Relaxed structures from a DFT study of the Mo-terminated A15 Mo3Si(001) / 7 O atoms per nm² / Mo2Si-terminated A15 Mo3Si(001) junction

They can include metastable forms and reference structures, such as a clean host or a free molecule. Learned potentials proposed many of the starting structures, and made any amorphous part.

The stack (Mo81O5Si27), relaxed in r2SCAN under constraints:
113
Lattice="6.9069 0 0 -3.4535 10.3604 0 0 0 35" pbc="T T F"
Mo 1.727 1.727 6.5
Mo -1.727 5.18 6.5
Mo 1.727 8.634 6.5
Si 0 0 7.721
Mo 4.317 0.863 7.721
Mo -0.863 2.59 7.721
Si 3.453 3.453 7.721
Mo 0.863 4.317 7.721
Mo 2.59 6.044 7.721
Si 0 6.907 7.721
Mo -2.59 7.77 7.721
Mo -0.863 9.497 7.721
Mo 1.727 1.727 8.942
Mo -1.727 5.18 8.942
Mo 1.727 8.634 8.942
Si 3.453 0 10.163
Mo 6.044 0.863 10.163
Mo 4.317 2.59 10.163
Si 0 3.453 10.163
Mo 2.59 4.317 10.163
Mo 0.863 6.044 10.163
Si 3.453 6.907 10.163
Mo -0.863 7.77 10.163
Mo -2.59 9.497 10.163
Mo 1.721 1.714 11.427
Mo 5.167 5.199 11.419
Mo 1.732 8.634 11.432
Mo 4.322 0.826 12.557
Mo 6.027 2.579 12.585
Si 3.44 3.442 12.565
Mo 0.868 4.315 12.553
Mo 2.577 6.077 12.595
Si -0.008 6.953 12.601
Si -3.422 10.334 12.594
Mo -2.593 7.782 12.668
Mo -0.854 9.491 12.665
Mo 5.133 5.271 13.835
Mo 1.774 1.629 13.897
Mo 1.743 8.667 13.912
Mo 6.022 0.786 14.933
Mo 4.205 2.445 14.902
Si 0.14 3.249 14.888
Mo 2.659 4.411 14.891
Mo 0.879 6.124 14.942
Si 3.484 7.024 15.142
Si 0.001 10.277 15.168
Mo -0.838 7.834 15.289
Mo -2.579 9.515 15.289
O -0.601 4.704 15.393
Mo 1.751 1.578 16.494
O 5.225 1.755 16.526
O 3.885 3.821 16.478
O 1.726 5.207 16.528
Mo 1.738 8.648 16.535
O 0.41 3.076 16.626
Mo 5.057 5.521 16.787
Mo -2.614 7.847 17.834
Mo -0.872 9.548 17.832
Si -0.025 7.044 17.953
Si -3.419 10.339 17.961
Mo 4.294 0.896 18.087
Mo 2.557 6.17 18.144
Mo -0.819 2.557 18.197
Si 3.477 3.507 18.183
Mo 0.912 4.38 18.201
Mo 1.707 8.714 19.138
Mo 1.774 1.755 19.164
Mo -1.74 5.301 19.203
Si 3.441 0.039 20.444
Mo -0.874 7.837 20.415
Mo -2.591 9.564 20.416
Mo 6.051 0.923 20.477
Mo 4.313 2.652 20.533
Si -0.003 3.524 20.511
Mo 2.586 4.4 20.519
Mo 0.852 6.136 20.502
Si 3.462 7.012 20.46
Mo 1.737 1.789 21.631
Mo 1.722 8.709 21.627
Mo -1.734 5.251 21.663
Si 0.001 0.063 22.914
Mo 4.312 0.921 22.898
Mo -0.854 2.652 22.905
Si 3.451 3.524 22.949
Mo 0.861 4.388 22.908
Mo 2.591 6.13 22.903
Si -0.006 6.989 22.921
Mo -2.596 7.846 22.891
Mo -0.862 9.569 22.886
Mo 1.726 1.797 24.122
Mo -1.728 5.251 24.122
Mo 1.726 8.704 24.122
Si 3.452 0.071 25.343
Mo 6.042 0.934 25.343
Mo 4.316 2.661 25.343
Si -0.001 3.524 25.343
Mo 2.589 4.387 25.343
Mo 0.862 6.114 25.343
Si 3.452 6.977 25.343
Mo -0.864 7.841 25.343
Mo -2.591 9.568 25.343
Mo 1.726 1.797 26.564
Mo -1.728 5.251 26.564
Mo 1.726 8.704 26.564
Si -0.001 0.071 27.785
Mo 4.316 0.934 27.785
Mo -0.864 2.661 27.785
Si 3.452 3.524 27.785
Mo 0.862 4.387 27.785
Mo 2.589 6.114 27.785
Si -0.001 6.977 27.785
Mo -2.591 7.841 27.785
Mo -0.864 9.568 27.785

The stack (Mo81O5Si27), relaxed in r2SCAN under constraints:
113
Lattice="6.9069 0 0 -3.4535 10.3604 0 0 0 35" pbc="T T F"
Mo 1.727 1.727 6.5
Mo -1.727 5.18 6.5
Mo 1.727 8.634 6.5
Si 0 0 7.721
Mo 4.317 0.863 7.721
Mo -0.863 2.59 7.721
Si 3.453 3.453 7.721
Mo 0.863 4.317 7.721
Mo 2.59 6.044 7.721
Si 0 6.907 7.721
Mo -2.59 7.77 7.721
Mo -0.863 9.497 7.721
Mo 1.727 1.727 8.942
Mo -1.727 5.18 8.942
Mo 1.727 8.634 8.942
Si 3.453 0 10.163
Mo 6.044 0.863 10.163
Mo 4.317 2.59 10.163
Si 0 3.453 10.163
Mo 2.59 4.317 10.163
Mo 0.863 6.044 10.163
Si 3.453 6.907 10.163
Mo -0.863 7.77 10.163
Mo -2.59 9.497 10.163
Mo 1.729 1.73 11.44
Mo 5.176 5.17 11.434
Mo 1.727 8.639 11.425
Mo 2.592 6.031 12.541
Si 6.888 0.028 12.596
Si 3.47 3.417 12.597
Mo 0.857 4.304 12.595
Si 0.002 6.904 12.562
Mo -2.586 7.791 12.562
Mo -0.856 9.526 12.576
Mo 4.326 0.859 12.661
Mo -0.859 2.587 12.655
Mo 1.733 1.73 13.926
Mo 5.139 5.136 13.893
Mo 1.746 8.648 13.906
Mo 2.583 4.226 14.943
Mo 0.836 5.961 14.892
Si 3.42 6.896 14.87
Mo -0.842 7.835 14.871
Mo -2.6 9.537 14.938
Si 3.486 0.046 15.122
Si -0.052 3.369 15.137
Mo 6.065 0.88 15.216
Mo 4.32 2.56 15.247
O -0.47 6.51 16.447
Mo 1.721 8.886 16.401
Mo 1.723 1.661 16.506
O 1.695 5.103 16.536
O -1.732 8.636 16.513
Mo 5.123 4.925 16.566
O 3.737 6.579 16.559
O 1.423 7.282 17.643
Mo 4.314 0.801 17.775
Mo 6.038 2.493 17.793
Si 3.472 3.254 17.909
Si 3.404 10.357 17.908
Mo 0.889 4.13 18.117
Si -0.141 6.743 18.148
Mo -0.887 9.517 18.107
Mo 2.711 5.745 18.167
Mo 4.284 7.814 18.151
Mo 1.718 1.631 19.123
Mo 5.212 5.006 19.174
Mo 1.734 8.648 19.17
Mo 6.053 0.786 20.39
Mo 4.334 2.492 20.405
Si 0.031 10.302 20.435
Si 0.005 3.328 20.452
Mo 2.615 4.19 20.481
Mo 0.878 5.927 20.51
Si 3.474 6.809 20.476
Mo -0.845 7.696 20.469
Mo -2.593 9.434 20.482
Mo 1.742 1.63 21.611
Mo 5.203 5.084 21.631
Mo 1.74 8.555 21.617
Mo 4.327 0.773 22.871
Mo 6.061 2.496 22.874
Si 3.473 3.352 22.903
Mo 0.874 4.213 22.882
Mo 2.612 5.947 22.887
Si 0.011 6.819 22.916
Mo 4.321 7.683 22.88
Mo -0.842 9.412 22.871
Si 3.463 10.278 22.901
Mo 1.741 1.634 24.103
Mo 5.194 5.088 24.103
Mo 1.741 8.541 24.103
Mo 6.058 0.771 25.324
Mo 4.331 2.498 25.324
Si 0.014 3.361 25.324
Mo 2.604 4.225 25.324
Mo 0.878 5.951 25.324
Si 3.468 6.815 25.324
Mo -0.849 7.678 25.324
Mo -2.576 9.405 25.324
Si 0.014 10.268 25.324
Mo 1.741 1.634 26.545
Mo 5.194 5.088 26.545
Mo 1.741 8.541 26.545
Mo 4.331 0.771 27.766
Mo 6.058 2.498 27.766
Si 3.468 3.361 27.766
Mo 0.878 4.225 27.766
Mo 2.604 5.951 27.766
Si 0.014 6.815 27.766
Mo 4.331 7.678 27.766
Mo -0.849 9.405 27.766
Si 3.468 10.268 27.766

The stack (Mo81O5Si27), relaxed in r2SCAN under constraints:
113
Lattice="6.9069 0 0 -3.4535 10.3604 0 0 0 35" pbc="T T F"
Mo 1.727 1.727 6.5
Mo -1.727 5.18 6.5
Mo 1.727 8.634 6.5
Si 0 0 7.721
Mo 4.317 0.863 7.721
Mo -0.863 2.59 7.721
Si 3.453 3.453 7.721
Mo 0.863 4.317 7.721
Mo 2.59 6.044 7.721
Si 0 6.907 7.721
Mo -2.59 7.77 7.721
Mo -0.863 9.497 7.721
Mo 1.727 1.727 8.942
Mo -1.727 5.18 8.942
Mo 1.727 8.634 8.942
Si 3.453 0 10.163
Mo 6.044 0.863 10.163
Mo 4.317 2.59 10.163
Si 0 3.453 10.163
Mo 2.59 4.317 10.163
Mo 0.863 6.044 10.163
Si 3.453 6.907 10.163
Mo -0.863 7.77 10.163
Mo -2.59 9.497 10.163
Mo 1.721 1.719 11.431
Mo -1.716 5.168 11.428
Mo 1.727 8.65 11.428
Si 6.881 0.032 12.604
Si 3.471 3.42 12.584
Mo 0.882 4.265 12.557
Mo 2.56 6.04 12.561
Si 0.003 6.908 12.57
Mo -2.588 7.779 12.571
Mo -0.865 9.522 12.581
Mo 4.309 0.879 12.664
Mo 6.042 2.59 12.666
Mo 1.719 1.701 13.909
Mo -1.666 5.135 13.871
Mo 1.689 8.745 13.883
Mo 2.534 4.232 14.906
Mo 0.783 5.943 14.892
Si 3.308 7.174 14.911
Mo -0.767 7.904 14.898
Mo -2.569 9.596 14.956
Si -0.025 3.404 15.149
Si 3.478 0.137 15.178
Mo 6.054 0.912 15.282
Mo 4.311 2.585 15.258
O 3.958 5.661 15.35
Mo 1.758 1.781 16.526
O 1.803 5.173 16.515
O 0.395 7.235 16.504
O -1.691 8.642 16.53
O 3.059 7.375 16.628
Mo 1.696 8.919 16.571
Mo -1.581 4.965 16.687
Mo 4.376 0.932 17.828
Mo -0.788 2.644 17.818
Si 0.032 0.132 17.916
Si 3.556 3.435 17.964
Mo 0.958 4.305 18.129
Mo -0.804 9.596 18.102
Mo 2.697 5.999 18.186
Si 0.062 6.935 18.194
Mo -2.526 7.849 18.176
Mo 1.802 1.757 19.131
Mo -1.617 5.197 19.168
Mo 1.775 8.717 19.173
Si 3.542 0.067 20.433
Mo 6.127 0.893 20.4
Mo 4.407 2.621 20.407
Si 0.063 3.456 20.453
Mo 2.683 4.315 20.497
Mo 0.953 6.056 20.508
Si 3.531 6.933 20.502
Mo -0.774 7.808 20.528
Mo -2.517 9.532 20.463
Mo 1.808 1.755 21.617
Mo -1.64 5.208 21.64
Mo 1.797 8.669 21.63
Si 0.078 0.037 22.9
Mo 4.395 0.892 22.875
Mo -0.778 2.616 22.88
Si 3.539 3.474 22.913
Mo 0.94 4.334 22.894
Mo 2.676 6.072 22.895
Si 0.082 6.934 22.939
Mo -2.517 7.807 22.898
Mo -0.78 9.543 22.885
Mo 1.807 1.757 24.112
Mo -1.646 5.21 24.112
Mo 1.807 8.664 24.112
Si 3.534 0.03 25.333
Mo 6.124 0.893 25.333
Mo 4.397 2.62 25.333
Si 0.08 3.483 25.333
Mo 2.671 4.347 25.333
Mo 0.944 6.074 25.333
Si 3.534 6.937 25.333
Mo -0.783 7.8 25.333
Mo -2.51 9.527 25.333
Mo 1.807 1.757 26.553
Mo -1.646 5.21 26.553
Mo 1.807 8.664 26.553
Si 0.08 0.03 27.774
Mo 4.397 0.893 27.774
Mo -0.783 2.62 27.774
Si 3.534 3.483 27.774
Mo 0.944 4.347 27.774
Mo 2.671 6.074 27.774
Si 0.08 6.937 27.774
Mo -2.51 7.8 27.774
Mo -0.783 9.527 27.774

The stack (Mo81O5Si27), relaxed in r2SCAN under constraints:
113
Lattice="6.9069 0 0 -3.4535 10.3604 0 0 0 35" pbc="T T F"
Mo 1.727 1.727 6.5
Mo -1.727 5.18 6.5
Mo 1.727 8.634 6.5
Si 0 0 7.721
Mo 4.317 0.863 7.721
Mo -0.863 2.59 7.721
Si 3.453 3.453 7.721
Mo 0.863 4.317 7.721
Mo 2.59 6.044 7.721
Si 0 6.907 7.721
Mo -2.59 7.77 7.721
Mo -0.863 9.497 7.721
Mo 1.727 1.727 8.942
Mo -1.727 5.18 8.942
Mo 1.727 8.634 8.942
Si 3.453 0 10.163
Mo 6.044 0.863 10.163
Mo 4.317 2.59 10.163
Si 0 3.453 10.163
Mo 2.59 4.317 10.163
Mo 0.863 6.044 10.163
Si 3.453 6.907 10.163
Mo -0.863 7.77 10.163
Mo -2.59 9.497 10.163
Mo 1.728 1.708 11.389
Mo 5.164 5.203 11.447
Mo 1.734 8.627 11.439
Mo 0.87 4.33 12.527
Mo 4.328 0.827 12.573
Mo 6.023 2.576 12.559
Si 3.449 3.455 12.581
Mo 2.587 6.07 12.624
Si -0.011 6.945 12.608
Si -3.435 10.326 12.611
Mo -2.59 7.782 12.682
Mo -0.854 9.485 12.657
Mo 1.802 1.615 13.805
Mo -1.736 5.24 13.901
Mo 1.733 8.657 13.933
Si 0.195 3.254 14.725
Mo 4.166 2.478 14.944
Mo 2.585 4.396 14.93
Mo 6.048 0.891 14.968
Mo 0.811 6.105 14.979
Si 3.465 7.032 15.155
Mo -2.58 9.563 15.245
Si 0.036 10.305 15.151
Mo -0.864 7.844 15.286
O -0.587 4.492 15.55
Mo 1.754 1.598 16.322
O 3.776 3.892 16.534
Mo 1.714 8.749 16.533
O 5.326 1.963 16.555
O 1.654 5.239 16.573
Mo 5.043 5.556 16.784
O 0.794 2.961 17.422
Mo -2.633 7.961 17.838
Mo -0.867 9.676 17.786
Si 0.006 0.05 17.908
Si -0.071 7.215 17.966
Mo 4.281 1.059 18.053
Mo 2.489 6.337 18.122
Mo 5.893 2.893 18.317
Si 3.476 3.684 18.261
Mo 0.635 4.761 18.282
Mo 1.674 1.904 18.995
Mo 1.665 8.893 19.144
Mo 5.056 5.492 19.265
Si 3.352 0.247 20.414
Mo -0.948 8.045 20.439
Mo -2.66 9.779 20.391
Mo 5.954 1.105 20.472
Mo 2.503 4.587 20.531
Mo 0.769 6.351 20.527
Si 3.367 7.218 20.459
Mo 4.202 2.829 20.581
Si -0.071 3.71 20.58
Mo 1.642 1.971 21.597
Mo 1.64 8.921 21.628
Mo 5.068 5.463 21.689
Si -0.078 0.271 22.91
Mo 4.22 1.108 22.911
Mo 5.951 2.851 22.919
Mo 0.765 4.595 22.926
Mo 2.507 6.331 22.915
Si -0.091 7.192 22.934
Mo 4.221 8.047 22.894
Mo -0.951 9.767 22.888
Si 3.339 3.717 22.962
Mo 1.635 1.997 24.129
Mo 5.088 5.45 24.129
Mo 1.635 8.904 24.129
Si 3.361 0.27 25.35
Mo 5.951 1.133 25.35
Mo 4.225 2.86 25.35
Si -0.092 3.723 25.35
Mo 2.498 4.587 25.35
Mo 0.771 6.314 25.35
Si 3.361 7.177 25.35
Mo -0.956 8.04 25.35
Mo -2.682 9.767 25.35
Mo 1.635 1.997 26.571
Mo 5.088 5.45 26.571
Mo 1.635 8.904 26.571
Si 6.815 0.27 27.792
Mo 4.225 1.133 27.792
Mo 5.951 2.86 27.792
Si 3.361 3.723 27.792
Mo 0.771 4.587 27.792
Mo 2.498 6.314 27.792
Si -0.092 7.177 27.792
Mo 4.225 8.04 27.792
Mo -0.956 9.767 27.792

The stack (Mo81O5Si27), relaxed in r2SCAN under constraints:
113
Lattice="6.9069 0 0 -3.4535 10.3604 0 0 0 35" pbc="T T F"
Mo 1.727 1.727 6.5
Mo -1.727 5.18 6.5
Mo 1.727 8.634 6.5
Si 0 0 7.721
Mo 4.317 0.863 7.721
Mo -0.863 2.59 7.721
Si 3.453 3.453 7.721
Mo 0.863 4.317 7.721
Mo 2.59 6.044 7.721
Si 0 6.907 7.721
Mo -2.59 7.77 7.721
Mo -0.863 9.497 7.721
Mo 1.727 1.727 8.942
Mo -1.727 5.18 8.942
Mo 1.727 8.634 8.942
Si 3.453 0 10.163
Mo 6.044 0.863 10.163
Mo 4.317 2.59 10.163
Si 0 3.453 10.163
Mo 2.59 4.317 10.163
Mo 0.863 6.044 10.163
Si 3.453 6.907 10.163
Mo -0.863 7.77 10.163
Mo -2.59 9.497 10.163
Mo 1.733 1.731 11.431
Mo 5.181 5.173 11.426
Mo 1.729 8.639 11.422
Mo 4.312 7.773 12.546
Si -0.014 0.043 12.581
Mo 4.311 0.877 12.631
Mo 6.031 2.606 12.644
Si 3.451 3.447 12.647
Mo 0.86 4.282 12.601
Mo 2.592 6.014 12.584
Si 0.018 6.877 12.579
Mo -0.856 9.498 12.585
Mo 1.767 8.678 13.847
Mo 1.718 1.73 13.906
Mo 5.169 5.155 13.893
Si 3.457 6.853 14.884
Mo -0.849 7.853 14.857
Mo -2.573 9.598 14.906
Mo 0.834 5.927 14.965
Si 3.5 0.1 15.077
Mo 2.58 4.317 15.117
Mo 6.047 0.926 15.177
Mo 4.308 2.597 15.155
Si 0.025 3.431 15.156
Mo 5.207 4.943 16.362
O 0.535 7.441 16.373
Mo 1.739 1.788 16.467
O 3.076 7.327 16.511
O -1.711 8.707 16.506
Mo 1.858 9.032 16.472
O -1.607 6.569 17.609
Mo 4.299 0.991 17.732
Mo -0.882 2.654 17.739
Si 0.098 6.576 17.743
Si 3.469 3.447 17.754
Mo 0.935 4.315 17.816
Si -0.033 0.253 17.873
Mo 2.725 5.852 17.915
Mo -0.954 9.779 18.049
Mo 4.055 8.179 18.103
O -0.042 8.013 18.592
Mo 1.739 1.828 19.082
Mo 5.195 5.094 19.106
Mo 1.724 8.818 19.161
Mo 4.312 2.661 20.327
Si -0.007 3.507 20.299
Si 3.436 0.154 20.413
Mo 6.032 0.957 20.352
Mo 2.601 4.356 20.385
Mo 0.874 6.067 20.426
Si 3.437 6.958 20.364
Mo -0.88 7.839 20.491
Mo -2.597 9.612 20.469
Mo 1.702 1.825 21.565
Mo -1.745 5.245 21.557
Mo 1.74 8.738 21.585
Mo 4.302 0.952 22.818
Mo -0.873 2.68 22.805
Si 3.44 3.529 22.833
Mo 0.838 4.392 22.801
Mo 2.586 6.117 22.808
Si -0.014 6.985 22.84
Mo 4.284 7.849 22.834
Mo -0.867 9.579 22.823
Si -0.016 0.094 22.852
Mo 1.711 1.806 24.043
Mo -1.742 5.259 24.043
Mo 1.711 8.713 24.043
Si 3.438 0.079 25.264
Mo 6.028 0.943 25.264
Mo 4.301 2.669 25.264
Si -0.016 3.533 25.264
Mo 2.574 4.396 25.264
Mo 0.848 6.123 25.264
Si 3.438 6.986 25.264
Mo -0.879 7.85 25.264
Mo -2.606 9.576 25.264
Mo 1.711 1.806 26.485
Mo -1.742 5.259 26.485
Mo 1.711 8.713 26.485
Si -0.016 0.079 27.706
Mo 4.301 0.943 27.706
Mo -0.879 2.669 27.706
Si 3.438 3.533 27.706
Mo 0.848 4.396 27.706
Mo 2.574 6.123 27.706
Si -0.016 6.986 27.706
Mo -2.606 7.85 27.706
Mo -0.879 9.576 27.706

The stack (Mo81O5Si27), relaxed in r2SCAN under constraints:
113
Lattice="6.9069 0 0 -3.4535 10.3604 0 0 0 35" pbc="T T F"
Mo 1.727 1.727 6.5
Mo -1.727 5.18 6.5
Mo 1.727 8.634 6.5
Si 0 0 7.721
Mo 4.317 0.863 7.721
Mo -0.863 2.59 7.721
Si 3.453 3.453 7.721
Mo 0.863 4.317 7.721
Mo 2.59 6.044 7.721
Si 0 6.907 7.721
Mo -2.59 7.77 7.721
Mo -0.863 9.497 7.721
Mo 1.727 1.727 8.942
Mo -1.727 5.18 8.942
Mo 1.727 8.634 8.942
Si 3.453 0 10.163
Mo 6.044 0.863 10.163
Mo 4.317 2.59 10.163
Si 0 3.453 10.163
Mo 2.59 4.317 10.163
Mo 0.863 6.044 10.163
Si 3.453 6.907 10.163
Mo -0.863 7.77 10.163
Mo -2.59 9.497 10.163
Mo 1.732 1.733 11.427
Mo 5.182 5.165 11.407
Mo 1.714 8.654 11.421
Mo -2.567 7.78 12.512
Si -0.015 0.047 12.589
Mo 6.041 2.587 12.646
Mo 0.868 4.272 12.597
Mo 2.579 6.035 12.622
Si 0.004 6.886 12.588
Mo -0.863 9.53 12.598
Mo 4.31 0.886 12.653
Si 3.437 3.445 12.658
Mo -1.683 5.049 13.849
Mo 1.698 8.736 13.831
Mo 1.708 1.74 13.9
Si 3.643 6.792 14.779
Mo -0.803 7.888 14.893
Mo -2.561 9.609 14.932
Mo 0.672 5.824 14.974
Si 3.471 0.117 15.14
Mo 4.272 2.601 15.206
Si 0.021 3.368 15.21
Mo 2.52 4.337 15.152
Mo 6.027 0.945 15.268
O 2.901 8.179 15.417
O 3.403 6.025 16.271
Mo 5.221 5.002 16.373
O 0.547 7.328 16.404
Mo 1.702 1.782 16.484
O -1.807 8.656 16.535
Mo 1.618 9.031 16.756
O -1.447 6.611 17.647
Mo 4.241 1.022 17.817
Mo 5.992 2.732 17.793
Si 3.397 3.52 17.834
Mo 0.895 4.397 17.821
Si 6.816 0.258 17.922
Mo 2.549 6.177 18.14
Si 0.139 7.047 18.102
Mo -0.991 9.733 18.097
Mo 4.107 8.094 18.239
Mo 1.664 1.883 19.093
Mo 5.097 5.236 19.143
Mo 1.577 8.871 19.21
Si -0.083 3.602 20.308
Si 3.34 0.215 20.426
Mo 5.933 1.043 20.391
Mo 4.216 2.758 20.362
Mo 2.489 4.472 20.404
Mo 0.711 6.186 20.465
Si 3.31 7.053 20.502
Mo -0.977 7.96 20.486
Mo -2.719 9.691 20.461
Mo 1.604 1.909 21.581
Mo 5.062 5.318 21.583
Mo 1.591 8.815 21.636
Mo 4.196 1.041 22.847
Mo 5.928 2.768 22.828
Mo 0.734 4.472 22.844
Si 6.79 0.184 22.885
Si 3.332 3.615 22.857
Mo 2.477 6.2 22.868
Si -0.124 7.07 22.898
Mo 4.193 7.942 22.869
Mo -0.978 9.681 22.861
Mo 1.607 1.896 24.079
Mo 5.061 5.349 24.079
Mo 1.607 8.802 24.079
Si 3.334 0.169 25.3
Mo 5.924 1.032 25.3
Mo 4.198 2.759 25.3
Si -0.119 3.622 25.3
Mo 2.471 4.486 25.3
Mo 0.744 6.212 25.3
Si 3.334 7.076 25.3
Mo -0.983 7.939 25.3
Mo -2.709 9.666 25.3
Mo 1.607 1.896 26.521
Mo 5.061 5.349 26.521
Mo 1.607 8.802 26.521
Si 6.788 0.169 27.742
Mo 4.198 1.032 27.742
Mo 5.924 2.759 27.742
Si 3.334 3.622 27.742
Mo 0.744 4.486 27.742
Mo 2.471 6.212 27.742
Si -0.119 7.076 27.742
Mo 4.198 7.939 27.742
Mo -0.983 9.666 27.742

The stack (Mo81O5Si27), relaxed in r2SCAN under constraints:
113
Lattice="6.9069 0 0 -3.4535 10.3604 0 0 0 35" pbc="T T F"
Mo 1.727 1.727 6.5
Mo -1.727 5.18 6.5
Mo 1.727 8.634 6.5
Si 0 0 7.721
Mo 4.317 0.863 7.721
Mo -0.863 2.59 7.721
Si 3.453 3.453 7.721
Mo 0.863 4.317 7.721
Mo 2.59 6.044 7.721
Si 0 6.907 7.721
Mo -2.59 7.77 7.721
Mo -0.863 9.497 7.721
Mo 1.727 1.727 8.942
Mo -1.727 5.18 8.942
Mo 1.727 8.634 8.942
Si 3.453 0 10.163
Mo 6.044 0.863 10.163
Mo 4.317 2.59 10.163
Si 0 3.453 10.163
Mo 2.59 4.317 10.163
Mo 0.863 6.044 10.163
Si 3.453 6.907 10.163
Mo -0.863 7.77 10.163
Mo -2.59 9.497 10.163
Mo -1.721 5.172 11.441
Mo 1.731 8.645 11.439
Mo 1.725 1.728 11.453
Mo 2.606 6.038 12.522
Si 6.883 0.029 12.606
Mo 6.038 2.577 12.612
Si 3.472 3.414 12.593
Mo 0.871 4.318 12.574
Si 0.008 6.913 12.563
Mo -2.583 7.797 12.558
Mo -0.863 9.526 12.583
Mo 4.316 0.855 12.668
Mo 5.149 5.153 13.898
Mo 1.74 8.645 13.934
Mo 1.723 1.711 13.956
Si 3.435 6.915 14.849
Si -0.026 3.372 14.904
Mo 2.597 4.265 14.924
Mo 0.914 6.066 14.897
Mo -0.839 7.821 14.9
Mo -2.602 9.537 14.955
Si 3.49 0.009 15.148
Mo 4.252 2.534 15.23
Mo 6.033 0.862 15.256
O -0.271 3.856 16.548
O 1.739 5.153 16.522
O -0.429 6.477 16.498
O -1.752 8.627 16.529
Mo 1.692 8.734 16.535
Mo 1.752 1.616 16.563
Mo 4.947 4.983 16.615
O 3.709 6.638 16.552
Mo 4.27 0.78 17.823
Si 6.832 0.009 17.907
Mo 5.944 2.482 17.913
Si 3.42 3.306 17.938
Mo -0.897 9.476 18.128
Mo 0.897 4.245 18.165
Mo 2.578 5.962 18.163
Si -0.022 6.869 18.165
Mo 4.273 7.807 18.181
Mo 1.697 1.665 19.135
Mo 1.686 8.596 19.119
Mo 5.145 5.114 19.2
Mo 6.012 0.803 20.407
Mo 4.288 2.532 20.407
Si -0.039 3.37 20.435
Mo 2.578 4.249 20.504
Mo 0.839 5.979 20.519
Si 3.413 6.867 20.499
Mo -0.894 7.739 20.51
Mo -2.626 9.473 20.489
Si -0.007 10.335 20.454
Mo 1.697 1.677 21.62
Mo 5.165 5.134 21.639
Mo 1.69 8.59 21.619
Mo 4.289 0.814 22.887
Mo 6.02 2.541 22.873
Si 3.434 3.394 22.914
Mo 0.835 4.259 22.889
Mo 2.572 5.993 22.908
Si -0.023 6.865 22.936
Mo 4.288 7.725 22.893
Mo -0.886 9.462 22.896
Si 3.421 10.316 22.915
Mo 1.701 1.678 24.113
Mo 5.155 5.132 24.113
Mo 1.701 8.585 24.113
Mo 6.018 0.815 25.334
Mo 4.291 2.542 25.334
Si -0.026 3.405 25.334
Mo 2.565 4.268 25.334
Mo 0.838 5.995 25.334
Si 3.428 6.859 25.334
Mo -0.889 7.722 25.334
Mo -2.616 9.449 25.334
Si -0.026 10.312 25.334
Mo 1.701 1.678 26.555
Mo 5.155 5.132 26.555
Mo 1.701 8.585 26.555
Mo 4.291 0.815 27.776
Mo 6.018 2.542 27.776
Si 3.428 3.405 27.776
Mo 0.838 4.268 27.776
Mo 2.565 5.995 27.776
Si -0.026 6.859 27.776
Mo 4.291 7.722 27.776
Mo -0.889 9.449 27.776
Si 3.428 10.312 27.776

The stack (Mo81O5Si27), relaxed in r2SCAN under constraints:
113
Lattice="6.9069 0 0 -3.4535 10.3604 0 0 0 35" pbc="T T F"
Mo 1.727 1.727 6.5
Mo -1.727 5.18 6.5
Mo 1.727 8.634 6.5
Si 0 0 7.721
Mo 4.317 0.863 7.721
Mo -0.863 2.59 7.721
Si 3.453 3.453 7.721
Mo 0.863 4.317 7.721
Mo 2.59 6.044 7.721
Si 0 6.907 7.721
Mo -2.59 7.77 7.721
Mo -0.863 9.497 7.721
Mo 1.727 1.727 8.942
Mo -1.727 5.18 8.942
Mo 1.727 8.634 8.942
Si 3.453 0 10.163
Mo 6.044 0.863 10.163
Mo 4.317 2.59 10.163
Si 0 3.453 10.163
Mo 2.59 4.317 10.163
Mo 0.863 6.044 10.163
Si 3.453 6.907 10.163
Mo -0.863 7.77 10.163
Mo -2.59 9.497 10.163
Mo 1.733 1.738 11.435
Mo 5.184 5.161 11.422
Mo 1.73 8.635 11.416
Mo -2.585 7.794 12.534
Si -0.011 0.04 12.572
Mo 4.316 0.884 12.629
Mo 0.847 4.287 12.603
Mo 2.604 6.015 12.599
Si 0.02 6.886 12.593
Mo -0.85 9.528 12.566
Mo 6.035 2.587 12.656
Si 3.437 3.437 12.667
Mo 1.685 1.725 13.915
Mo 5.157 5.064 13.855
Mo 1.772 8.709 13.857
Mo -0.741 8.032 14.848
Si 3.237 6.903 14.921
Mo -2.575 9.633 14.911
Mo 0.798 5.858 15.002
Si 3.475 0.12 15.112
Mo 2.523 4.26 15.139
Mo 6.02 0.903 15.217
Mo 4.283 2.558 15.199
Si -0.026 3.409 15.206
O -2.051 6.495 15.305
O 0.401 7.3 16.414
Mo 1.689 1.746 16.498
Mo 5.141 4.831 16.5
O -1.764 8.69 16.495
Mo 1.686 8.924 16.506
O 2.979 7.298 16.575
O -1.479 6.504 17.688
Mo 4.264 0.904 17.776
Mo 5.997 2.559 17.793
Si 3.401 3.411 17.788
Si 6.813 0.127 17.885
Mo 0.855 4.263 17.851
Mo 2.58 5.859 17.985
Si 0.14 6.906 18.071
Mo 4.114 8.041 18.139
Mo -0.961 9.634 18.085
Mo 1.692 1.728 19.08
Mo 5.127 5.066 19.134
Mo 1.607 8.712 19.136
Mo 4.248 2.589 20.339
Si -0.06 3.441 20.308
Si 3.384 0.04 20.412
Mo 5.966 0.886 20.367
Mo 2.533 4.287 20.388
Mo 0.776 6.023 20.396
Si 3.357 6.891 20.387
Mo -2.684 9.535 20.436
Mo -0.948 7.795 20.465
Mo 1.642 1.742 21.558
Mo 5.098 5.17 21.566
Mo 1.641 8.636 21.577
Mo 4.239 0.873 22.817
Mo 5.974 2.599 22.803
Si 3.378 3.45 22.835
Mo 0.778 4.312 22.807
Mo 2.523 6.041 22.812
Mo 4.23 7.776 22.822
Mo -0.934 9.509 22.827
Si 6.825 0.011 22.853
Si -0.073 6.901 22.853
Mo 1.65 1.73 24.044
Mo 5.103 5.183 24.044
Mo 1.65 8.637 24.044
Si 3.377 0.003 25.265
Mo 5.967 0.866 25.265
Mo 4.24 2.593 25.265
Si -0.077 3.457 25.265
Mo 2.513 4.32 25.265
Mo 0.787 6.047 25.265
Si 3.377 6.91 25.265
Mo -0.94 7.773 25.265
Mo -2.667 9.5 25.265
Mo 1.65 1.73 26.486
Mo 5.103 5.183 26.486
Mo 1.65 8.637 26.486
Si 6.83 0.003 27.707
Mo 4.24 0.866 27.707
Mo 5.967 2.593 27.707
Si 3.377 3.457 27.707
Mo 0.787 4.32 27.707
Mo 2.513 6.047 27.707
Si -0.077 6.91 27.707
Mo 4.24 7.773 27.707
Mo -0.94 9.5 27.707
